Relaxed structures from a DFT study of Ti on Mo's site at the ⟨100⟩ edge dislocation in Mo (Im-3m)

They can include metastable forms and reference structures, such as a clean host or a free molecule. Learned potentials proposed many of the starting structures, and made any amorphous part.

The defect in the dipole's cell (Mo587Ti), relaxed in PBEsol with the first 380 atoms held:
588
Lattice="33.1361 0 0 0.0801 30.9729 2.2131 0 0 8.8525" pbc="T T T"
Mo 2.434 0.115 2.214
Mo 15.677 0.063 2.215
Mo 5.752 0.269 2.214
Mo 12.323 0.321 2.215
Mo 9.05 0.395 2.215
Mo 17.471 2.063 2.214
Mo 3.99 2.324 2.214
Mo 14.122 2.3 2.215
Mo 7.349 2.524 2.214
Mo 10.694 2.629 2.215
Mo 15.973 4.303 2.215
Mo 5.458 4.538 2.214
Mo 12.685 4.525 2.216
Mo 8.857 4.796 2.215
Mo 11.289 6.626 2.218
Mo 14.548 6.554 2.215
Mo 6.757 6.777 2.215
Mo 13.34 8.846 2.216
Mo 7.712 9.121 2.216
Mo 10.466 9.086 2.216
Mo 14.979 11.032 2.215
Mo 12.019 11.245 2.215
Mo 6.087 11.284 2.215
Mo 9.059 11.44 2.216
Mo 16.539 13.212 2.215
Mo 13.554 13.409 2.215
Mo 4.524 13.46 2.214
Mo 7.526 13.598 2.215
Mo 10.556 13.59 2.215
Mo 18.055 15.391 2.215
Mo 2.993 15.645 2.214
Mo 15.066 15.583 2.214
Mo 6.005 15.781 2.215
Mo 9.036 15.83 2.215
Mo 12.066 15.757 2.214
Mo 19.566 17.566 2.213
Mo 1.456 17.835 2.215
Mo 16.581 17.763 2.214
Mo 13.58 17.935 2.214
Mo 4.477 17.969 2.215
Mo 10.555 18.044 2.214
Mo 7.514 18.054 2.215
Mo 24.062 19.534 2.213
Mo 21.101 19.73 2.213
Mo 27.034 19.691 2.214
Mo 18.141 19.942 2.214
Mo 30.007 19.87 2.215
Mo 33.016 20.023 2.215
Mo 15.141 20.119 2.214
Mo 2.918 20.157 2.215
Mo 12.102 20.246 2.214
Mo 5.977 20.26 2.215
Mo 9.043 20.297 2.214
Mo 22.655 21.888 2.212
Mo 25.409 21.853 2.213
Mo 28.334 22.049 2.214
Mo 19.781 22.128 2.212
Mo 31.36 22.201 2.214
Mo 1.3 22.333 2.214
Mo 16.776 22.287 2.213
Mo 4.4 22.446 2.214
Mo 13.705 22.431 2.213
Mo 7.506 22.517 2.214
Mo 10.61 22.515 2.213
Mo 26.363 24.197 2.214
Mo 21.832 24.349 2.211
Mo 18.573 24.421 2.213
Mo 29.548 24.352 2.214
Mo 32.73 24.48 2.214
Mo 2.761 24.602 2.214
Mo 15.397 24.58 2.213
Mo 5.925 24.702 2.214
Mo 9.081 24.747 2.214
Mo 12.236 24.702 2.214
Mo 24.264 26.178 2.214
Mo 20.435 26.449 2.213
Mo 27.663 26.436 2.214
Mo 30.955 26.588 2.214
Mo 1.064 26.721 2.214
Mo 17.148 26.671 2.214
Mo 4.29 26.847 2.214
Mo 13.915 26.841 2.214
Mo 7.504 26.938 2.214
Mo 10.705 26.945 2.214
Mo 22.427 28.345 2.214
Mo 25.771 28.451 2.214
Mo 29.13 28.65 2.214
Mo 18.998 28.674 2.214
Mo 32.45 28.802 2.214
Mo 2.599 28.945 2.214
Mo 15.65 28.911 2.214
Mo 5.874 29.08 2.214
Mo 12.366 29.101 2.214
Mo 9.124 29.161 2.214
Mo 20.797 30.653 2.214
Mo 17.444 30.911 2.214
Mo 4.091 0.192 4.427
Mo 13.983 0.196 4.428
Mo 7.407 0.346 4.428
Mo 10.68 0.395 4.428
Mo 15.801 2.174 4.428
Mo 5.661 2.414 4.427
Mo 12.339 2.514 4.428
Mo 9 2.595 4.428
Mo 14.342 4.405 4.428
Mo 7.144 4.661 4.428
Mo 10.455 4.899 4.429
Mo 16.128 6.475 4.428
Mo 12.932 6.615 4.43
Mo 5.148 6.69 4.428
Mo 8.415 6.878 4.427
Mo 14.824 8.769 4.429
Mo 11.86 8.926 4.429
Mo 6.259 9.002 4.428
Mo 9.098 9.301 4.43
Mo 16.474 10.94 4.428
Mo 13.495 11.123 4.428
Mo 4.602 11.191 4.428
Mo 7.555 11.398 4.428
Mo 10.557 11.389 4.429
Mo 15.046 13.31 4.428
Mo 6.022 13.54 4.428
Mo 12.062 13.508 4.428
Mo 9.043 13.622 4.428
Mo 16.56 15.487 4.427
Mo 4.498 15.715 4.428
Mo 13.567 15.676 4.427
Mo 7.518 15.821 4.428
Mo 10.553 15.811 4.428
Mo 21.059 17.467 4.427
Mo 18.075 17.664 4.427
Mo 33.089 17.759 4.428
Mo 2.965 17.906 4.428
Mo 15.084 17.856 4.427
Mo 5.994 18.022 4.428
Mo 12.071 18.002 4.427
Mo 9.035 18.062 4.428
Mo 22.563 19.585 4.426
Mo 25.565 19.577 4.427
Mo 28.519 19.783 4.427
Mo 19.626 19.851 4.427
Mo 31.508 19.949 4.428
Mo 16.647 20.034 4.427
Mo 1.396 20.094 4.428
Mo 4.446 20.214 4.428
Mo 13.624 20.189 4.427
Mo 7.51 20.289 4.427
Mo 10.575 20.283 4.427
Mo 24.022 21.673 4.425
Mo 21.261 22.048 4.425
Mo 26.861 21.973 4.427
Mo 29.839 22.131 4.427
Mo 18.297 22.206 4.426
Mo 32.895 22.269 4.428
Mo 2.85 22.392 4.428
Mo 15.249 22.365 4.427
Mo 5.954 22.488 4.427
Mo 9.06 22.527 4.427
Mo 12.161 22.481 4.427
Mo 24.705 24.096 4.428
Mo 27.972 24.284 4.427
Mo 20.189 24.36 4.425
Mo 31.15 24.417 4.427
Mo 1.182 24.542 4.427
Mo 16.993 24.499 4.427
Mo 13.82 24.648 4.426
Mo 4.346 24.657 4.427
Mo 7.506 24.734 4.427
Mo 10.661 24.736 4.427
Mo 22.665 26.076 4.426
Mo 25.977 26.314 4.427
Mo 29.329 26.518 4.427
Mo 18.779 26.569 4.427
Mo 32.583 26.655 4.427
Mo 2.68 26.786 4.427
Mo 15.537 26.76 4.427
Mo 5.898 26.898 4.427
Mo 12.31 26.905 4.427
Mo 9.107 26.956 4.427
Mo 24.12 28.38 4.427
Mo 20.781 28.46 4.426
Mo 27.459 28.56 4.428
Mo 30.798 28.727 4.428
Mo 17.319 28.801 4.427
Mo 0.96 28.874 4.427
Mo 4.24 29.016 4.427
Mo 14.005 29.014 4.428
Mo 7.503 29.132 4.427
Mo 10.745 29.151 4.428
Mo 19.138 30.778 4.427
Mo 2.434 0.115 6.641
Mo 15.677 0.063 6.641
Mo 5.753 0.269 6.64
Mo 12.323 0.321 6.641
Mo 9.05 0.395 6.641
Mo 17.471 2.063 6.641
Mo 3.99 2.324 6.64
Mo 14.122 2.3 6.641
Mo 7.349 2.524 6.641
Mo 10.694 2.629 6.641
Mo 15.973 4.303 6.641
Mo 5.458 4.538 6.64
Mo 12.685 4.525 6.642
Mo 8.857 4.797 6.641
Mo 11.289 6.626 6.643
Mo 14.548 6.554 6.642
Mo 6.757 6.777 6.641
Mo 13.34 8.846 6.643
Mo 7.712 9.121 6.642
Mo 10.466 9.086 6.643
Mo 14.979 11.032 6.641
Mo 12.019 11.245 6.641
Mo 6.087 11.284 6.641
Mo 9.059 11.44 6.642
Mo 16.539 13.212 6.641
Mo 13.554 13.409 6.641
Mo 4.524 13.46 6.64
Mo 7.526 13.598 6.641
Mo 10.556 13.59 6.641
Mo 18.055 15.391 6.641
Mo 2.993 15.645 6.641
Mo 15.066 15.583 6.64
Mo 6.005 15.781 6.641
Mo 9.036 15.83 6.641
Mo 12.066 15.757 6.641
Mo 19.566 17.566 6.64
Mo 1.456 17.835 6.641
Mo 16.581 17.763 6.64
Mo 13.58 17.935 6.64
Mo 4.477 17.969 6.641
Mo 10.555 18.044 6.64
Mo 7.514 18.054 6.641
Mo 24.062 19.534 6.639
Mo 21.101 19.73 6.64
Mo 27.034 19.691 6.64
Mo 18.141 19.942 6.64
Mo 30.007 19.87 6.641
Mo 33.016 20.023 6.641
Mo 15.141 20.119 6.64
Mo 2.918 20.157 6.641
Mo 12.102 20.246 6.64
Mo 5.977 20.26 6.641
Mo 9.043 20.297 6.64
Mo 22.655 21.888 6.638
Mo 25.409 21.853 6.639
Mo 28.334 22.049 6.641
Mo 19.781 22.128 6.638
Mo 31.36 22.201 6.641
Mo 1.3 22.333 6.641
Mo 16.776 22.287 6.639
Mo 4.4 22.446 6.641
Mo 13.705 22.431 6.64
Mo 7.506 22.517 6.64
Mo 10.61 22.515 6.64
Mo 26.363 24.197 6.64
Mo 21.832 24.348 6.638
Mo 18.573 24.421 6.639
Mo 29.548 24.352 6.64
Mo 32.73 24.48 6.64
Mo 2.761 24.602 6.641
Mo 15.397 24.58 6.64
Mo 5.925 24.702 6.64
Mo 9.081 24.747 6.64
Mo 12.236 24.702 6.64
Mo 24.264 26.178 6.64
Mo 20.435 26.449 6.639
Mo 27.662 26.436 6.641
Mo 30.955 26.588 6.64
Mo 1.064 26.721 6.64
Mo 17.148 26.671 6.64
Mo 4.29 26.847 6.64
Mo 13.915 26.841 6.64
Mo 7.504 26.938 6.64
Mo 10.705 26.945 6.64
Mo 22.427 28.345 6.64
Mo 25.771 28.451 6.64
Mo 29.13 28.65 6.641
Mo 18.998 28.674 6.64
Mo 32.45 28.802 6.641
Mo 2.599 28.945 6.64
Mo 15.65 28.911 6.64
Mo 5.874 29.08 6.64
Mo 12.366 29.101 6.641
Mo 9.124 29.161 6.64
Mo 20.797 30.653 6.64
Mo 17.444 30.911 6.64
Mo 4.091 0.192 8.854
Mo 13.983 0.196 8.854
Mo 7.407 0.346 8.854
Mo 10.68 0.395 8.855
Mo 15.801 2.174 8.855
Mo 5.661 2.414 8.854
Mo 12.339 2.514 8.855
Mo 9 2.595 8.855
Mo 14.341 4.405 8.855
Mo 7.144 4.661 8.855
Mo 10.456 4.897 8.856
Mo 16.128 6.475 8.855
Mo 12.932 6.615 8.857
Mo 5.148 6.69 8.855
Mo 8.415 6.878 8.854
Mo 14.824 8.769 8.856
Mo 11.86 8.926 8.856
Mo 6.259 9.002 8.855
Mo 9.098 9.301 8.856
Mo 16.474 10.94 8.855
Mo 13.495 11.123 8.855
Mo 4.602 11.192 8.854
Mo 7.555 11.398 8.854
Mo 10.557 11.389 8.855
Mo 15.046 13.31 8.855
Mo 6.022 13.54 8.855
Mo 12.062 13.508 8.855
Mo 9.043 13.622 8.855
Mo 16.56 15.487 8.854
Mo 4.498 15.715 8.855
Mo 13.567 15.676 8.854
Mo 7.518 15.821 8.855
Mo 10.553 15.811 8.854
Mo 21.059 17.467 8.853
Mo 18.075 17.664 8.854
Mo 33.089 17.759 8.855
Mo 2.965 17.906 8.854
Mo 15.084 17.856 8.854
Mo 5.994 18.022 8.855
Mo 12.071 18.002 8.854
Mo 9.035 18.062 8.854
Mo 22.563 19.585 8.853
Mo 25.565 19.577 8.854
Mo 28.519 19.783 8.854
Mo 19.626 19.851 8.853
Mo 31.508 19.949 8.854
Mo 16.647 20.034 8.854
Mo 1.396 20.094 8.855
Mo 4.446 20.214 8.854
Mo 13.624 20.189 8.854
Mo 7.51 20.289 8.854
Mo 10.575 20.283 8.854
Mo 24.022 21.673 8.852
Mo 21.261 22.048 8.852
Mo 26.862 21.973 8.853
Mo 29.839 22.131 8.854
Mo 18.297 22.206 8.853
Mo 32.895 22.269 8.854
Mo 2.85 22.392 8.854
Mo 15.249 22.365 8.853
Mo 5.954 22.488 8.854
Mo 9.06 22.527 8.854
Mo 12.161 22.481 8.854
Mo 24.705 24.096 8.854
Mo 27.972 24.284 8.854
Mo 20.189 24.36 8.852
Mo 31.15 24.417 8.854
Mo 1.182 24.542 8.854
Mo 16.992 24.499 8.854
Mo 13.82 24.648 8.853
Mo 4.346 24.657 8.854
Mo 7.506 24.734 8.854
Mo 10.661 24.736 8.853
Mo 22.666 26.076 8.853
Mo 25.977 26.314 8.854
Mo 29.329 26.518 8.854
Mo 18.779 26.569 8.853
Mo 32.583 26.655 8.854
Mo 2.68 26.786 8.854
Mo 15.537 26.76 8.854
Mo 5.898 26.898 8.854
Mo 12.31 26.905 8.854
Mo 9.107 26.956 8.854
Mo 24.121 28.38 8.854
Mo 20.781 28.46 8.853
Mo 27.459 28.56 8.855
Mo 30.798 28.727 8.854
Mo 17.319 28.801 8.854
Mo 0.96 28.874 8.854
Mo 4.24 29.016 8.854
Mo 14.005 29.014 8.854
Mo 7.503 29.132 8.854
Mo 10.745 29.151 8.854
Mo 19.138 30.778 8.854
Mo 23.998 1.816 2.216
Mo 20.755 1.873 2.214
Mo 27.247 1.894 2.215
Mo 30.521 2.031 2.216
Mo 0.669 2.172 2.214
Mo 22.417 4.03 2.215
Mo 25.618 4.034 2.212
Mo 19.206 4.133 2.215
Mo 28.829 4.127 2.212
Mo 32.054 4.254 2.215
Mo 2.165 4.386 2.215
Mo 24.04 6.229 2.212
Mo 20.885 6.273 2.215
Mo 27.195 6.28 2.221
Mo 17.724 6.394 2.215
Mo 30.358 6.374 2.211
Mo 0.389 6.495 2.215
Mo 3.572 6.622 2.214
Mo 19.414 8.543 2.216
Mo 22.508 8.459 2.218
Mo 25.61 8.459 2.206
Mo 28.725 8.53 2.206
Mo 31.823 8.642 2.217
Mo 16.344 8.687 2.215
Mo 1.762 8.773 2.215
Mo 4.788 8.926 2.213
Mo 21.019 10.728 2.216
Mo 24.079 10.676 2.212
Mo 27.144 10.71 2.22
Mo 30.202 10.817 2.211
Mo 17.98 10.856 2.215
Mo 0.104 10.951 2.214
Mo 3.113 11.105 2.213
Mo 22.567 12.929 2.215
Mo 25.608 12.922 2.211
Mo 19.541 13.039 2.215
Mo 28.643 13.008 2.211
Mo 31.663 13.138 2.215
Mo 1.531 13.295 2.214
Mo 24.085 15.142 2.215
Mo 21.055 15.217 2.214
Mo 27.115 15.194 2.214
Mo 30.127 15.328 2.215
Mo 33.128 15.487 2.214
Mo 22.564 17.385 2.213
Mo 25.594 17.376 2.214
Mo 28.597 17.515 2.215
Mo 31.589 17.68 2.215
Mo 24.071 30.581 2.214
Mo 27.368 30.705 2.215
Mo 30.687 30.86 2.214
Mo 0.777 0.038 4.427
Mo 22.374 1.823 4.427
Mo 25.617 1.844 4.427
Mo 19.114 1.96 4.427
Mo 28.881 1.96 4.428
Mo 32.162 2.099 4.427
Mo 2.323 2.246 4.427
Mo 24.018 4.024 4.428
Mo 20.814 4.069 4.428
Mo 27.222 4.076 4.427
Mo 17.584 4.215 4.428
Mo 30.433 4.195 4.427
Mo 0.534 4.32 4.428
Mo 3.79 4.457 4.427
Mo 22.456 6.239 4.428
Mo 25.609 6.234 4.428
Mo 19.3 6.326 4.428
Mo 28.78 6.312 4.427
Mo 31.941 6.433 4.428
Mo 1.971 6.557 4.427
Mo 24.071 8.447 4.428
Mo 20.96 8.493 4.428
Ti 27.167 8.487 4.428
Mo 17.873 8.609 4.428
Mo 30.26 8.583 4.426
Mo 0.225 8.705 4.427
Mo 3.281 8.844 4.427
Mo 22.543 10.691 4.427
Mo 25.607 10.693 4.427
Mo 19.496 10.786 4.428
Mo 28.679 10.769 4.427
Mo 31.728 10.88 4.427
Mo 1.614 11.026 4.427
Mo 24.09 12.905 4.427
Mo 21.052 12.971 4.428
Mo 27.127 12.954 4.427
Mo 18.037 13.118 4.428
Mo 30.152 13.061 4.427
Mo 33.165 13.214 4.427
Mo 3.027 13.378 4.427
Mo 22.567 15.165 4.427
Mo 25.602 15.152 4.427
Mo 19.553 15.299 4.428
Mo 28.623 15.258 4.427
Mo 31.629 15.409 4.428
Mo 1.493 15.567 4.427
Mo 24.077 17.352 4.427
Mo 27.098 17.434 4.427
Mo 30.093 17.596 4.428
Mo 22.44 30.578 4.427
Mo 25.713 30.628 4.428
Mo 29.03 30.781 4.428
Mo 32.343 30.935 4.427
Mo 23.997 1.816 6.639
Mo 20.755 1.873 6.641
Mo 27.247 1.894 6.641
Mo 30.521 2.031 6.639
Mo 0.67 2.172 6.641
Mo 22.417 4.03 6.64
Mo 25.618 4.034 6.643
Mo 19.206 4.133 6.641
Mo 28.829 4.127 6.642
Mo 32.054 4.254 6.64
Mo 2.165 4.386 6.64
Mo 24.04 6.228 6.643
Mo 20.885 6.273 6.64
Mo 27.195 6.28 6.634
Mo 17.724 6.394 6.642
Mo 30.358 6.374 6.642
Mo 0.389 6.494 6.64
Mo 3.572 6.622 6.641
Mo 19.415 8.543 6.641
Mo 22.508 8.459 6.638
Mo 25.61 8.459 6.649
Mo 28.725 8.53 6.649
Mo 31.823 8.642 6.637
Mo 16.344 8.687 6.642
Mo 1.762 8.773 6.64
Mo 4.788 8.926 6.641
Mo 21.019 10.728 6.641
Mo 24.078 10.676 6.642
Mo 27.144 10.71 6.633
Mo 30.203 10.817 6.642
Mo 17.98 10.856 6.642
Mo 0.104 10.951 6.639
Mo 3.113 11.105 6.64
Mo 22.567 12.929 6.64
Mo 25.608 12.922 6.642
Mo 19.541 13.04 6.641
Mo 28.643 13.008 6.642
Mo 31.663 13.138 6.639
Mo 1.531 13.295 6.64
Mo 24.084 15.142 6.639
Mo 21.055 15.217 6.64
Mo 27.115 15.194 6.64
Mo 30.127 15.328 6.639
Mo 33.128 15.487 6.641
Mo 22.564 17.385 6.64
Mo 25.594 17.376 6.64
Mo 28.597 17.515 6.641
Mo 31.589 17.68 6.641
Mo 24.071 30.58 6.64
Mo 27.368 30.706 6.641
Mo 30.687 30.859 6.641
Mo 0.778 0.038 8.854
Mo 22.375 1.823 8.853
Mo 25.617 1.841 8.853
Mo 19.116 1.961 8.854
Mo 28.881 1.958 8.854
Mo 32.161 2.1 8.854
Mo 2.322 2.247 8.853
Mo 24.014 4.018 8.854
Mo 20.812 4.069 8.854
Mo 27.222 4.076 8.854
Mo 17.584 4.215 8.854
Mo 30.439 4.188 8.854
Mo 0.536 4.32 8.854
Mo 3.791 4.457 8.853
Mo 22.462 6.24 8.854
Mo 25.617 6.235 8.853
Mo 19.301 6.326 8.855
Mo 28.772 6.313 8.853
Mo 31.935 6.434 8.854
Mo 1.97 6.557 8.854
Mo 24.069 8.447 8.854
Mo 20.965 8.493 8.854
Mo 27.167 8.488 8.854
Mo 17.873 8.609 8.855
Mo 30.262 8.582 8.853
Mo 0.221 8.705 8.853
Mo 3.28 8.844 8.854
Mo 22.548 10.689 8.854
Mo 25.613 10.691 8.853
Mo 19.497 10.786 8.854
Mo 28.673 10.767 8.853
Mo 31.723 10.878 8.853
Mo 1.613 11.025 8.854
Mo 24.086 12.912 8.853
Mo 21.051 12.972 8.854
Mo 27.127 12.955 8.853
Mo 18.036 13.118 8.854
Mo 30.156 13.068 8.853
Mo 33.167 13.215 8.853
Mo 3.027 13.378 8.853
Mo 22.567 15.164 8.853
Mo 25.603 15.155 8.853
Mo 19.554 15.298 8.854
Mo 28.623 15.261 8.853
Mo 31.628 15.408 8.854
Mo 1.492 15.567 8.854
Mo 24.077 17.352 8.853
Mo 27.098 17.435 8.853
Mo 30.093 17.596 8.854
Mo 22.44 30.578 8.854
Mo 25.713 30.628 8.853
Mo 29.03 30.782 8.854
Mo 32.343 30.935 8.854

The defect in the perfect supercell (Mo251Ti), relaxed in PBEsol with the first 46 atoms held:
252
Lattice="21.9088 0 0 10.9544 19.9182 0 0 0 8.8525" pbc="T T T"
Mo 10.954 2.213 0
Mo 10.954 6.639 0
Mo 9.39 8.853 0
Mo 12.519 8.853 0
Mo 15.649 8.853 0
Mo 20.344 11.066 0
Mo 23.474 11.066 0
Mo 26.604 11.066 0
Mo 21.909 13.279 0
Mo 21.909 17.705 0
Mo 10.954 0 2.213
Mo 10.954 4.426 2.213
Mo 9.39 6.639 2.213
Mo 12.519 6.639 2.213
Mo 7.825 8.853 2.213
Mo 10.954 8.853 2.213
Mo 14.084 8.853 2.213
Mo 18.779 11.066 2.213
Mo 21.909 11.066 2.213
Mo 25.039 11.066 2.213
Mo 20.344 13.279 2.213
Mo 23.474 13.279 2.213
Mo 21.909 15.492 2.213
Mo 10.954 2.213 4.426
Mo 10.954 6.639 4.426
Mo 9.39 8.853 4.426
Mo 12.519 8.853 4.426
Mo 15.649 8.853 4.426
Mo 20.344 11.066 4.426
Mo 23.474 11.066 4.426
Mo 26.604 11.066 4.426
Mo 21.909 13.279 4.426
Mo 21.909 17.705 4.426
Mo 10.954 0 6.639
Mo 10.954 4.426 6.639
Mo 9.39 6.639 6.639
Mo 12.519 6.639 6.639
Mo 7.825 8.853 6.639
Mo 10.954 8.853 6.639
Mo 14.084 8.853 6.639
Mo 18.779 11.066 6.639
Mo 21.909 11.066 6.639
Mo 25.039 11.066 6.639
Mo 20.344 13.279 6.639
Mo 23.474 13.279 6.639
Mo 21.909 15.492 6.639
Ti 0 0 0
Mo 3.121 0 0
Mo 6.26 0 0
Mo 9.389 0 0
Mo 12.519 0 -0.001
Mo 15.649 0 -0.001
Mo 18.788 0 0
Mo 1.57 2.22 0
Mo 4.698 2.212 0
Mo 7.825 2.213 0
Mo 14.084 2.213 0
Mo 17.21 2.213 0
Mo 20.338 2.221 0
Mo 3.126 4.419 0
Mo 6.257 4.426 0
Mo 9.389 4.426 0
Mo 12.52 4.426 0
Mo 15.651 4.426 0
Mo 18.783 4.42 0
Mo 21.909 4.428 -0.001
Mo 4.696 6.641 0
Mo 7.826 6.64 0
Mo 14.083 6.64 0
Mo 17.213 6.641 0
Mo 20.344 6.639 -0.001
Mo 23.474 6.639 0
Mo 6.26 8.852 0
Mo 18.779 8.853 0
Mo 21.909 8.852 0
Mo 25.039 8.852 0
Mo 7.825 11.066 0
Mo 10.955 11.067 0
Mo 14.084 11.066 0
Mo 17.214 11.067 0
Mo 9.389 13.28 0
Mo 12.519 13.28 0
Mo 15.65 13.278 0
Mo 18.78 13.279 0
Mo 25.038 13.278 0
Mo 28.168 13.277 0
Mo 10.954 15.491 0
Mo 14.08 15.499 0
Mo 17.212 15.493 0
Mo 20.344 15.492 0
Mo 23.474 15.492 0
Mo 26.606 15.493 0
Mo 29.737 15.499 -0.001
Mo 12.525 17.698 0
Mo 15.652 17.706 0
Mo 18.779 17.705 0
Mo 25.038 17.705 0
Mo 28.165 17.706 0
Mo 31.293 17.699 0
Mo 1.568 0 2.221
Mo 4.697 0 2.21
Mo 7.826 0 2.212
Mo 14.083 0 2.213
Mo 17.211 0 2.21
Mo 20.338 0 2.221
Mo 3.129 2.212 2.216
Mo 6.259 2.213 2.213
Mo 9.389 2.213 2.213
Mo 12.519 2.213 2.213
Mo 15.649 2.213 2.212
Mo 18.779 2.212 2.215
Mo 21.908 2.207 2.206
Mo 4.694 4.426 2.212
Mo 7.824 4.426 2.213
Mo 14.084 4.426 2.213
Mo 17.215 4.426 2.212
Mo 20.345 4.429 2.215
Mo 23.473 4.429 2.215
Mo 6.26 6.639 2.213
Mo 15.649 6.639 2.213
Mo 18.779 6.638 2.211
Mo 21.909 6.64 2.213
Mo 25.038 6.637 2.212
Mo 17.214 8.854 2.213
Mo 20.344 8.853 2.213
Mo 23.474 8.853 2.213
Mo 26.604 8.854 2.213
Mo 6.259 11.064 2.213
Mo 9.389 11.066 2.213
Mo 12.519 11.066 2.213
Mo 15.649 11.065 2.213
Mo 7.825 13.281 2.212
Mo 10.955 13.279 2.213
Mo 14.084 13.281 2.212
Mo 17.214 13.28 2.213
Mo 26.604 13.279 2.213
Mo 9.39 15.49 2.215
Mo 12.518 15.49 2.216
Mo 15.648 15.493 2.213
Mo 18.779 15.492 2.213
Mo 25.039 15.492 2.213
Mo 28.169 15.493 2.212
Mo 10.954 17.711 2.206
Mo 14.084 17.707 2.216
Mo 17.213 17.706 2.213
Mo 20.344 17.705 2.213
Mo 23.474 17.705 2.213
Mo 26.604 17.706 2.212
Mo 29.734 17.706 2.215
Mo 0 0 4.426
Mo 3.121 0.001 4.427
Mo 6.256 0 4.426
Mo 9.389 0 4.426
Mo 12.519 0 4.427
Mo 15.653 0 4.426
Mo 18.787 0 4.426
Mo 1.562 2.22 4.426
Mo 4.692 2.212 4.426
Mo 7.824 2.213 4.426
Mo 14.084 2.213 4.426
Mo 17.216 2.211 4.426
Mo 20.346 2.219 4.426
Mo 3.129 4.426 4.426
Mo 6.259 4.426 4.426
Mo 9.389 4.426 4.426
Mo 12.519 4.426 4.426
Mo 15.649 4.426 4.426
Mo 18.779 4.426 4.426
Mo 21.909 4.428 4.426
Mo 4.695 6.64 4.426
Mo 7.824 6.639 4.426
Mo 14.084 6.639 4.426
Mo 17.214 6.64 4.426
Mo 20.344 6.641 4.426
Mo 23.474 6.641 4.426
Mo 6.26 8.852 4.426
Mo 18.779 8.852 4.426
Mo 21.909 8.853 4.426
Mo 25.039 8.852 4.426
Mo 7.825 11.067 4.426
Mo 10.955 11.066 4.426
Mo 14.085 11.067 4.426
Mo 17.214 11.067 4.426
Mo 9.389 13.278 4.426
Mo 12.519 13.278 4.427
Mo 15.649 13.279 4.426
Mo 18.779 13.279 4.426
Mo 25.039 13.279 4.426
Mo 28.168 13.278 4.426
Mo 10.955 15.491 4.426
Mo 14.084 15.493 4.426
Mo 17.213 15.493 4.426
Mo 20.344 15.492 4.426
Mo 23.474 15.492 4.426
Mo 26.605 15.493 4.426
Mo 29.734 15.492 4.426
Mo 12.517 17.7 4.427
Mo 15.646 17.708 4.426
Mo 18.779 17.706 4.426
Mo 25.038 17.705 4.426
Mo 28.171 17.707 4.426
Mo 31.301 17.699 4.426
Mo 1.571 0.001 6.631
Mo 4.698 0 6.642
Mo 7.825 0 6.639
Mo 14.083 0 6.64
Mo 17.211 0 6.643
Mo 20.34 0 6.631
Mo 3.129 2.213 6.637
Mo 6.259 2.213 6.64
Mo 9.389 2.213 6.639
Mo 12.519 2.213 6.639
Mo 15.65 2.213 6.639
Mo 18.779 2.212 6.637
Mo 21.909 2.207 6.646
Mo 4.694 4.426 6.64
Mo 7.824 4.426 6.64
Mo 14.084 4.426 6.639
Mo 17.215 4.426 6.64
Mo 20.345 4.429 6.637
Mo 23.473 4.429 6.637
Mo 6.26 6.639 6.639
Mo 15.649 6.639 6.639
Mo 18.779 6.638 6.641
Mo 21.909 6.64 6.639
Mo 25.038 6.638 6.641
Mo 17.213 8.854 6.639
Mo 20.344 8.853 6.639
Mo 23.474 8.854 6.639
Mo 26.604 8.854 6.639
Mo 6.259 11.064 6.639
Mo 9.389 11.066 6.64
Mo 12.519 11.066 6.64
Mo 15.649 11.065 6.639
Mo 7.825 13.282 6.641
Mo 10.955 13.279 6.64
Mo 14.084 13.281 6.641
Mo 17.214 13.28 6.639
Mo 26.604 13.279 6.639
Mo 9.39 15.49 6.637
Mo 12.518 15.49 6.638
Mo 15.648 15.493 6.64
Mo 18.779 15.492 6.64
Mo 25.039 15.492 6.639
Mo 28.17 15.493 6.64
Mo 10.955 17.712 6.647
Mo 14.084 17.706 6.638
Mo 17.214 17.706 6.64
Mo 20.344 17.705 6.639
Mo 23.474 17.705 6.639
Mo 26.604 17.705 6.639
Mo 29.734 17.706 6.637
